Crystal record: HfNbSnC (P-3m1)

HfNbSnC was derived from HfNbInC (P-3m1; itself a constructed crystal) by replacing In by Sn.

r2SCAN: meta-GGA DFT (our DFT code), gave the structure
HSE06: hybrid DFT (our DFT code), relaxed for itself

Computing times, on virtual CPUs of a shared AMD EPYC server
Method | k-points | One run
r2SCAN (our DFT code) | 13×13×3 | 72 s on 1 CPU
MS-PBEl (VASP) | 13×13×3 | not given
r2SCAN+SOC (our DFT code) | 13×13×3 | 64 s on 2 CPUs
HISS (our DFT code) | 11×11×3 | 33 s on 8 CPUs
HSE06 (our DFT code) | 11×11×3 | 31 s on 8 CPUs
PBEsol+DMFT (w2dynamics) | 12×12×2 | not given
One run is the wall time to compute the 8-atom cell from scratch, at fixed geometry with those k-points, plus any analysis of its bands, orbitals and charges, which differs between methods. DMFT's k-points and times are for primitive cells, which can have fewer atoms, and one run covers its bands and all the iterations of its loop.

The formation energy's elemental references include diamond-cubic C. The resistivity is only the part that phonons cause in a perfect, ordered crystal, by the Boltzmann equation with harmonic phonons and no thermal expansion. In tests, half of 74 compounds measured 1.1 to 2 times r2SCAN's value, or 1.2 to 2.1 times PBEsol's, in part from their defects. A quarter measured more, carbides often several times as much, and a few about a third less than was computed. Spin-orbit coupling is left out, and can matter with Hf: in tests with Ta, W, Re, Ir and Pt, leaving it out put the resistivity 4 to 36% low. The mean over directions is the inverse of the mean conductivity, and is near a polycrystal's value. HSE06 tends to make a metal's bands too wide and its moments too large, so a GGA is often nearer to measurement.

{"space_group": "P-3m1 (No. 164)", "abc_angstrom": [3.303, 3.303, 14.055], "angles": [90, 90, 120], "sites": [["C", "1a", 0, 0, 0], ["C", "1b", 0, 0, 0.5], ["Nb", "2d", 0.3333, 0.6667, 0.4202], ["Sn", "2d", 0.6667, 0.3333, 0.2577], ["Hf", "2d", 0.3333, 0.6667, 0.0878]]}

Formation energy (eV/atom): r2SCAN gives −0.692, HSE06 gives −0.710
Volume per atom (Å³): r2SCAN gives 16.60, HSE06 gives 16.46
Resistivity from phonons at 300 K (mean over directions), in μΩ cm: r2SCAN gives 19.9

It has no band gap in r2SCAN, and the states at the Fermi level are mainly Nb d and Hf d. It has none in HISS or HSE06 either. Dynamical mean-field theory (PBEsol+DMFT in w2dynamics; U = 3 eV and J = 0.48 eV on Nb d) describes the paramagnet at 600 K. Such results depend on U and J. The paramagnet is a Fermi liquid. It has a mass enhancement of 1.0 and no large unscreened d moment.

At 0 K, r2SCAN finds no imaginary vibration in a supercell of 400 atoms.